Relaxed structures from a DFT study of an adatom of Fe on free-standing monolayer 2H-WS2

They can include metastable forms and reference structures, such as a clean host or a free molecule. Learned potentials proposed many of the starting structures, and made any amorphous part.

A slab (FeS72W36, net moment 2 μB), relaxed in HSE06:
109
Lattice="18.9535 0 0 -9.4768 16.4142 0 0 0 19" pbc="T T F"
S 3.155 1.816 7.499
S 6.317 1.818 7.473
S 9.479 1.818 7.473
S 12.641 1.816 7.499
S -1.579 4.52 7.548
S 1.572 4.559 7.499
S 4.735 4.557 7.47
S 7.898 4.557 7.461
S 11.061 4.557 7.47
S 14.224 4.559 7.499
S -3.153 7.282 7.494
S -0.004 7.282 7.494
S 3.154 7.296 7.473
S 6.316 7.296 7.461
S 9.48 7.296 7.461
S 12.642 7.296 7.473
S -4.736 10.032 7.479
S -1.579 10.027 7.484
S 1.578 10.032 7.479
S 4.735 10.035 7.473
S 7.898 10.036 7.47
S 11.061 10.035 7.473
S -6.326 12.777 7.494
S -3.162 12.768 7.484
S 0.004 12.768 7.484
S 3.168 12.777 7.494
S 6.314 12.774 7.499
S 9.482 12.774 7.499
S -7.93 15.522 7.549
S -4.751 15.504 7.494
S -1.579 15.5 7.479
S 1.594 15.504 7.494
S 4.773 15.522 7.549
S -0.016 1.814 7.591
S 15.812 1.814 7.591
S 7.898 15.521 7.591
W 6.32 -0.001 9.039
W 9.476 -0.001 9.039
W 4.748 2.738 9.037
W 7.898 2.736 9.025
W 11.048 2.738 9.037
W 3.166 5.478 9.037
W 6.321 5.472 9.02
W 9.475 5.472 9.02
W 12.63 5.478 9.037
W -4.738 8.209 9.039
W -1.579 8.208 9.048
W 1.58 8.209 9.039
W 4.739 8.207 9.025
W 7.898 8.205 9.02
W 11.057 8.207 9.025
W -6.316 10.942 9.039
W -3.158 10.943 9.039
W 0 10.943 9.039
W 3.158 10.942 9.039
W 6.316 10.933 9.037
W 9.48 10.933 9.037
W -4.737 13.678 9.048
W -1.579 13.678 9.04
W 1.58 13.678 9.048
W 3.165 0.003 9.07
W 12.631 0.003 9.07
W 1.61 2.753 9.069
W 14.186 2.753 9.069
W 0.006 5.475 9.07
W 15.79 5.475 9.07
W 7.898 13.644 9.069
W 4.739 13.672 9.07
W 11.057 13.672 9.07
W 15.8 0.002 9.151
W 18.95 0.002 9.151
W 17.375 2.731 9.151
S 3.199 1.835 10.618
S 6.329 1.827 10.591
S 9.467 1.827 10.591
S 12.597 1.835 10.618
S 1.609 4.587 10.618
S 4.753 4.567 10.588
S 7.898 4.563 10.578
S 11.043 4.567 10.588
S 14.187 4.587 10.618
S -3.163 7.31 10.61
S 0.006 7.31 10.61
S 3.168 7.302 10.591
S 6.322 7.293 10.578
S 9.474 7.293 10.578
S 12.628 7.302 10.591
S -4.738 10.031 10.597
S -1.579 10.035 10.6
S 1.58 10.031 10.597
S 4.737 10.02 10.591
S 7.898 10.015 10.588
S 11.059 10.02 10.591
S 6.309 12.727 10.618
S 9.487 12.727 10.618
S -6.307 12.754 10.61
S -3.154 12.764 10.6
S -0.003 12.764 10.6
S 3.149 12.754 10.61
S -4.722 15.499 10.61
S -1.579 15.502 10.597
S 1.564 15.499 10.61
S -1.579 4.594 10.651
S -7.867 15.485 10.651
S 4.71 15.485 10.651
S 0.13 1.899 10.761
S 15.666 1.899 10.761
S 7.898 15.352 10.761
Fe 17.375 0.912 11.539

A slab (FeS72W36, charge -1, net moment 1 μB), relaxed in HSE06:
109
Lattice="18.9535 0 0 -9.4768 16.4142 0 0 0 19" pbc="T T F"
S -0.012 1.841 7.326
S 3.148 1.817 7.334
S 6.306 1.821 7.324
S 9.471 1.821 7.315
S 12.632 1.823 7.318
S 15.783 1.833 7.319
S -1.583 4.556 7.325
S 1.575 4.553 7.332
S 4.731 4.551 7.323
S 7.891 4.556 7.316
S 11.052 4.557 7.313
S 14.21 4.56 7.316
S -3.16 7.296 7.313
S -0.001 7.293 7.317
S 3.157 7.297 7.316
S 6.313 7.291 7.315
S 9.473 7.292 7.313
S 12.633 7.294 7.311
S -4.738 10.029 7.313
S -1.578 10.031 7.314
S 1.58 10.032 7.314
S 4.739 10.034 7.316
S 7.895 10.027 7.318
S 11.054 10.026 7.316
S -6.323 12.765 7.325
S -3.161 12.766 7.317
S 0.001 12.767 7.314
S 3.165 12.77 7.319
S 6.328 12.774 7.322
S 9.479 12.752 7.319
S -7.889 15.482 7.326
S -4.746 15.502 7.332
S -1.579 15.499 7.316
S 1.583 15.501 7.316
S 4.75 15.507 7.323
S 7.945 15.529 7.375
W 15.777 0.037 8.884
W 0.098 0.056 8.899
W 1.568 2.733 8.9
W 4.73 2.731 8.886
W 7.893 2.733 8.874
W 11.049 2.735 8.872
W 14.206 2.74 8.879
W 17.341 2.734 8.886
W -3.164 5.478 8.873
W -0.004 5.477 8.882
W 3.159 5.479 8.878
W 6.313 5.469 8.874
W 9.474 5.469 8.871
W 12.628 5.474 8.87
W -1.581 8.209 8.871
W 1.577 8.21 8.873
W 4.736 8.209 8.873
W 7.893 8.2 8.872
W 11.055 8.199 8.871
W 14.212 8.205 8.87
W -6.314 10.935 8.874
W -3.158 10.941 8.872
W 0.002 10.944 8.871
W 3.158 10.944 8.873
W 6.317 10.945 8.876
W 9.476 10.933 8.879
W 7.92 13.643 8.883
W -4.736 13.672 8.883
W -1.578 13.675 8.873
W 1.581 13.676 8.873
W 4.743 13.681 8.882
W 11.038 13.65 8.886
W -6.326 16.405 8.9
W -3.152 16.41 8.878
W 0.001 16.411 8.873
W 3.161 16.412 8.876
S 6.318 1.821 10.436
S 9.473 1.821 10.43
S 12.625 1.825 10.432
S -1.591 4.572 10.436
S 1.58 4.575 10.439
S 4.736 4.561 10.435
S 7.895 4.558 10.43
S 11.051 4.559 10.428
S 14.205 4.567 10.432
S -3.162 7.3 10.43
S -0.003 7.303 10.433
S 3.158 7.303 10.433
S 6.314 7.293 10.43
S 9.474 7.291 10.428
S 12.634 7.294 10.429
S -4.736 10.026 10.43
S -1.578 10.031 10.429
S 1.579 10.033 10.43
S 4.737 10.032 10.431
S 7.893 10.02 10.432
S 11.058 10.018 10.432
S -6.313 12.75 10.436
S -3.154 12.76 10.433
S 0.002 12.765 10.43
S 3.159 12.767 10.431
S 6.319 12.762 10.439
S -4.724 15.495 10.439
S -1.573 15.497 10.433
S 1.58 15.5 10.431
S 4.736 15.506 10.439
S 3.16 1.824 10.457
S 15.769 1.837 10.455
S -0.011 1.919 10.525
S 9.476 12.737 10.455
S -7.822 15.445 10.524
S 7.89 15.497 10.468
Fe 0.055 0.032 11.689

A slab (FeS72W36, charge -1, net moment 5 μB), relaxed in HSE06:
109
Lattice="18.9535 0 0 -9.4768 16.4142 0 0 0 19" pbc="T T F"
S 0.001 1.824 7.193
S 3.159 1.823 7.189
S 6.319 1.824 7.184
S 9.478 1.824 7.182
S 12.636 1.824 7.184
S 15.796 1.824 7.189
S -1.581 4.555 7.189
S 1.582 4.555 7.189
S 4.739 4.559 7.184
S 7.897 4.559 7.182
S 11.057 4.559 7.182
S 14.215 4.56 7.184
S -3.158 7.294 7.184
S 0 7.293 7.186
S 3.158 7.294 7.184
S 6.318 7.294 7.182
S 9.477 7.295 7.182
S 12.635 7.295 7.182
S -4.739 10.032 7.184
S -1.58 10.031 7.183
S 1.581 10.03 7.183
S 4.739 10.032 7.184
S 7.897 10.03 7.184
S 11.056 10.03 7.184
S -6.322 12.767 7.189
S -3.16 12.768 7.186
S 0.001 12.768 7.184
S 3.161 12.768 7.186
S 6.323 12.767 7.189
S 9.477 12.767 7.189
S -7.897 15.502 7.193
S -4.741 15.506 7.189
S -1.58 15.502 7.184
S 1.582 15.502 7.184
S 4.742 15.506 7.189
S 7.898 15.502 7.193
W 0.001 0 8.74
W 3.161 0.006 8.748
W 6.321 0.001 8.741
W 9.478 0 8.738
W 12.634 0.002 8.741
W 15.794 0.005 8.748
W 1.586 2.734 8.748
W 4.743 2.738 8.741
W 7.899 2.736 8.738
W 11.056 2.736 8.738
W 14.212 2.738 8.741
W 17.369 2.734 8.748
W -3.161 5.473 8.74
W 0 5.47 8.743
W 3.162 5.472 8.741
W 6.319 5.471 8.738
W 9.477 5.471 8.737
W 12.635 5.472 8.738
W -4.738 8.207 8.738
W -1.58 8.207 8.739
W 1.58 8.207 8.739
W 4.738 8.207 8.738
W 7.898 8.205 8.738
W 11.056 8.206 8.738
W -3.159 10.943 8.739
W 0 10.943 8.738
W 3.159 10.942 8.739
W 6.318 10.94 8.741
W 9.477 10.938 8.741
W 12.635 10.94 8.741
W -4.74 13.679 8.743
W -1.579 13.679 8.739
W 1.58 13.679 8.739
W 4.74 13.679 8.743
W 7.902 13.674 8.748
W 11.053 13.674 8.748
S 0 1.838 10.32
S 3.168 1.828 10.307
S 6.323 1.826 10.296
S 9.478 1.825 10.294
S 12.632 1.826 10.296
S 15.788 1.828 10.306
S -1.584 4.565 10.299
S 1.584 4.565 10.299
S 4.743 4.562 10.296
S 7.898 4.559 10.293
S 11.056 4.56 10.293
S 14.211 4.563 10.296
S -3.159 7.297 10.294
S 0 7.297 10.295
S 3.159 7.296 10.295
S 6.319 7.294 10.294
S 9.477 7.294 10.293
S 12.634 7.294 10.293
S -4.738 10.03 10.295
S -1.58 10.031 10.294
S 1.58 10.031 10.294
S 4.737 10.03 10.295
S 7.897 10.025 10.296
S 11.057 10.026 10.296
S -6.315 12.76 10.299
S -3.157 12.766 10.295
S 0.001 12.767 10.294
S 3.158 12.765 10.295
S 6.316 12.76 10.299
S 9.477 12.757 10.306
S -7.884 15.495 10.319
S -4.731 15.503 10.299
S -1.578 15.502 10.295
S 1.579 15.502 10.295
S 4.732 15.503 10.299
S 7.885 15.495 10.32
Fe 0.001 0 11.818

A slab (FeS72W36, charge -2, net moment 2 μB), relaxed in HSE06:
109
Lattice="18.9535 0 0 -9.4768 16.4142 0 0 0 19" pbc="T T F"
S 3.149 1.818 7.436
S 6.316 1.817 7.408
S 9.48 1.817 7.409
S 12.648 1.818 7.437
S 1.571 4.554 7.436
S 4.733 4.556 7.405
S 7.899 4.556 7.393
S 11.063 4.557 7.406
S 14.225 4.554 7.438
S -3.15 7.274 7.438
S -0.008 7.274 7.438
S 3.152 7.296 7.409
S 6.317 7.298 7.393
S 9.48 7.297 7.394
S 12.645 7.296 7.41
S -4.736 10.032 7.423
S -1.579 10.024 7.428
S 1.577 10.033 7.421
S 4.734 10.038 7.41
S 7.899 10.036 7.406
S 11.063 10.038 7.411
S -6.331 12.783 7.438
S -3.163 12.77 7.427
S 0.004 12.769 7.426
S 3.174 12.782 7.439
S 6.319 12.779 7.439
S 9.478 12.779 7.439
S -4.76 15.506 7.439
S -1.579 15.498 7.421
S 1.602 15.507 7.439
S -0.027 1.808 7.532
S 15.825 1.807 7.536
S -1.578 4.498 7.509
S -7.947 15.532 7.508
S 4.786 15.53 7.506
S 7.898 15.538 7.539
W 6.322 5.473 8.949
W 9.474 5.474 8.95
W 7.898 8.202 8.95
W 3.16 0.014 9.012
W 6.318 0.001 8.975
W 9.477 0.001 8.975
W 12.636 0.013 9.013
W 1.6 2.748 8.999
W 4.748 2.737 8.969
W 7.898 2.737 8.956
W 11.049 2.737 8.969
W 14.196 2.749 9
W 0.014 5.466 9.012
W 3.166 5.478 8.969
W 12.63 5.478 8.97
W 15.783 5.467 9.013
W -4.735 8.205 8.977
W -1.579 8.204 8.989
W 1.579 8.205 8.975
W 4.74 8.206 8.957
W 11.056 8.206 8.958
W -6.316 10.945 8.977
W -3.157 10.943 8.98
W 0 10.944 8.979
W 3.159 10.943 8.976
W 6.316 10.935 8.97
W 9.48 10.935 8.97
W -4.739 13.678 8.989
W -1.579 13.676 8.979
W 1.58 13.678 8.989
W 4.748 13.671 9.014
W 7.898 13.653 9.001
W 11.048 13.67 9.014
W 15.815 0.016 9.119
W 18.93 0.022 9.118
W 17.378 2.697 9.118
S 6.329 1.831 10.522
S 9.467 1.83 10.522
S 4.754 4.568 10.514
S 7.898 4.564 10.506
S 11.042 4.569 10.515
S -3.164 7.305 10.547
S 0.007 7.304 10.546
S 3.171 7.3 10.522
S 6.324 7.293 10.507
S 9.472 7.292 10.507
S 12.627 7.3 10.523
S -4.74 10.029 10.531
S -1.578 10.033 10.538
S 1.582 10.03 10.53
S 4.738 10.019 10.522
S 7.898 10.012 10.515
S 11.058 10.02 10.523
S -6.31 12.755 10.548
S -3.154 12.766 10.538
S -0.004 12.765 10.538
S 3.153 12.754 10.546
S -4.726 15.504 10.545
S -1.579 15.503 10.53
S 1.567 15.504 10.545
S 3.195 1.844 10.555
S 12.602 1.843 10.555
S -1.578 4.586 10.595
S 1.616 4.581 10.555
S 14.18 4.58 10.556
S 6.318 12.726 10.555
S 9.478 12.726 10.555
S -7.869 15.489 10.597
S 4.709 15.486 10.598
S 15.67 1.89 10.747
S 7.896 15.363 10.742
S 0.127 1.893 10.75
Fe 17.376 0.914 11.607

A slab (FeS72W36, charge +1, net moment 3 μB), relaxed in rev-vdW-DF2:
109
Lattice="19.0394 0 0 -9.5197 16.4886 0 0 0 19" pbc="T T F"
S 0.001 1.845 7.312
S 3.178 1.834 7.305
S 6.348 1.833 7.304
S 9.521 1.833 7.3
S 12.693 1.834 7.304
S 15.863 1.835 7.305
S -1.59 4.583 7.307
S 1.589 4.582 7.307
S 4.761 4.579 7.303
S 7.933 4.58 7.299
S 11.106 4.58 7.299
S 14.278 4.58 7.303
S -3.175 7.33 7.301
S -0.001 7.327 7.303
S 3.173 7.329 7.3
S 6.347 7.327 7.299
S 9.519 7.327 7.298
S 12.691 7.328 7.3
S -4.76 10.076 7.301
S -1.587 10.077 7.301
S 1.587 10.077 7.3
S 4.759 10.075 7.3
S 7.933 10.074 7.302
S 11.105 10.075 7.303
S -6.346 12.821 7.307
S -3.175 12.826 7.304
S 0.001 12.826 7.301
S 3.176 12.827 7.304
S 6.346 12.821 7.306
S 9.52 12.819 7.304
S -7.922 15.566 7.312
S -4.756 15.573 7.308
S -1.585 15.573 7.302
S 1.587 15.574 7.302
S 4.758 15.575 7.308
S 7.924 15.567 7.312
W 0.001 0 8.853
W 3.186 0.011 8.889
W 6.353 0.002 8.881
W 9.521 0.002 8.877
W 12.689 0.002 8.88
W 15.856 0.011 8.888
W 7.935 2.75 8.877
W 1.603 2.753 8.888
W 4.765 2.75 8.883
W 11.105 2.75 8.877
W 14.276 2.751 8.884
W 17.438 2.754 8.888
W 0 5.497 8.882
W 3.177 5.5 8.879
W 6.349 5.496 8.876
W 9.519 5.496 8.875
W 12.69 5.497 8.877
W 15.861 5.501 8.879
W -1.588 8.245 8.877
W 1.587 8.245 8.877
W 4.761 8.243 8.876
W 7.933 8.241 8.876
W 11.105 8.241 8.876
W 14.277 8.244 8.877
W -3.174 10.992 8.878
W 0 10.993 8.876
W 3.173 10.992 8.877
W 6.345 10.987 8.879
W 9.519 10.987 8.883
W 12.693 10.987 8.879
W -4.76 13.74 8.884
W -1.585 13.741 8.878
W 1.587 13.742 8.878
W 4.76 13.741 8.883
W 7.936 13.725 8.887
W 11.103 13.724 8.888
S 3.185 1.839 10.465
S 6.355 1.834 10.456
S 9.52 1.834 10.453
S 12.686 1.835 10.456
S 15.856 1.839 10.464
S 0.001 1.859 10.457
S -1.594 4.594 10.458
S 1.593 4.593 10.458
S 4.765 4.586 10.455
S 7.935 4.581 10.453
S 11.104 4.582 10.453
S 14.274 4.587 10.456
S -3.176 7.333 10.454
S 0 7.333 10.454
S 3.175 7.332 10.453
S 6.347 7.327 10.452
S 9.519 7.325 10.452
S 12.691 7.328 10.453
S -4.758 10.073 10.454
S -1.586 10.077 10.453
S 1.586 10.077 10.452
S 4.757 10.073 10.453
S 7.93 10.068 10.455
S 11.107 10.069 10.455
S -6.34 12.812 10.459
S -3.17 12.823 10.455
S 0.001 12.824 10.453
S 3.171 12.823 10.454
S 6.34 12.812 10.458
S 9.519 12.811 10.463
S -7.911 15.559 10.457
S -4.745 15.572 10.459
S -1.581 15.573 10.455
S 1.584 15.573 10.455
S 4.748 15.573 10.459
S 7.912 15.559 10.457
Fe -0.001 0.003 11.702

A slab (FeS72W36, net moment 2 μB), relaxed in rev-vdW-DF2:
109
Lattice="19.0394 0 0 -9.5197 16.4886 0 0 0 19" pbc="T T F"
S 3.174 1.832 7.427
S 6.343 1.833 7.414
S 9.519 1.833 7.408
S 12.696 1.833 7.414
S 15.865 1.832 7.427
S -1.585 4.573 7.422
S 1.584 4.573 7.422
S 4.759 4.576 7.414
S 7.933 4.58 7.408
S 11.106 4.58 7.408
S 14.28 4.576 7.414
S -3.173 7.327 7.408
S 0 7.322 7.412
S 3.172 7.327 7.408
S 6.347 7.328 7.408
S 9.519 7.329 7.408
S 12.692 7.328 7.408
S -4.761 10.077 7.408
S -1.587 10.076 7.407
S 1.586 10.076 7.407
S 4.76 10.077 7.408
S 7.936 10.079 7.414
S 11.103 10.079 7.414
S -6.352 12.83 7.422
S -3.179 12.827 7.412
S 0 12.824 7.407
S 3.178 12.827 7.412
S 6.351 12.83 7.422
S 9.519 12.824 7.427
S -4.767 15.574 7.422
S -1.588 15.572 7.408
S 1.587 15.572 7.408
S 4.767 15.574 7.422
S 0 1.81 7.468
S -7.952 15.584 7.468
S 7.952 15.583 7.468
W 3.182 0.019 9.008
W 6.351 0 8.987
W 9.519 0 8.982
W 12.687 0 8.987
W 15.857 0.019 9.008
W 1.607 2.746 9.008
W 4.763 2.75 8.998
W 7.934 2.749 8.984
W 11.105 2.749 8.984
W 14.276 2.75 8.998
W 17.431 2.746 9.008
W -3.176 5.5 8.987
W 0 5.495 8.995
W 3.176 5.5 8.987
W 6.348 5.497 8.984
W 9.519 5.496 8.982
W 12.691 5.497 8.984
W -4.76 8.244 8.982
W -1.587 8.245 8.984
W 1.587 8.245 8.984
W 4.759 8.244 8.982
W 7.933 8.242 8.984
W 11.106 8.242 8.984
W -6.345 10.988 8.987
W -3.173 10.992 8.984
W 0 10.992 8.982
W 3.172 10.992 8.984
W 6.344 10.988 8.987
W 9.519 10.989 8.999
W -4.761 13.741 8.995
W -1.586 13.74 8.984
W 1.585 13.74 8.984
W 4.761 13.741 8.995
W 7.945 13.723 9.009
W 11.094 13.723 9.009
W 0 0 9.052
S 3.185 1.839 10.59
S 6.355 1.832 10.565
S 9.519 1.831 10.559
S 12.683 1.832 10.565
S 15.854 1.839 10.59
S -1.597 4.594 10.57
S 1.597 4.594 10.57
S 4.764 4.588 10.565
S 7.935 4.581 10.559
S 11.104 4.581 10.559
S 14.274 4.588 10.565
S -3.174 7.333 10.56
S 0 7.333 10.561
S 3.174 7.333 10.56
S 6.346 7.328 10.559
S 9.519 7.326 10.559
S 12.693 7.328 10.559
S -4.756 10.073 10.56
S -1.586 10.077 10.559
S 1.585 10.077 10.559
S 4.756 10.073 10.56
S 7.929 10.068 10.565
S 11.11 10.068 10.565
S -6.34 12.808 10.57
S -3.169 12.822 10.561
S 0 12.823 10.559
S 3.169 12.822 10.561
S 6.339 12.808 10.57
S 9.519 12.811 10.59
S -4.743 15.574 10.57
S -1.582 15.571 10.56
S 1.581 15.571 10.56
S 4.742 15.575 10.57
S -0.001 1.934 10.674
S -7.845 15.522 10.674
S 7.845 15.522 10.675
Fe 19.037 -0.001 11.593
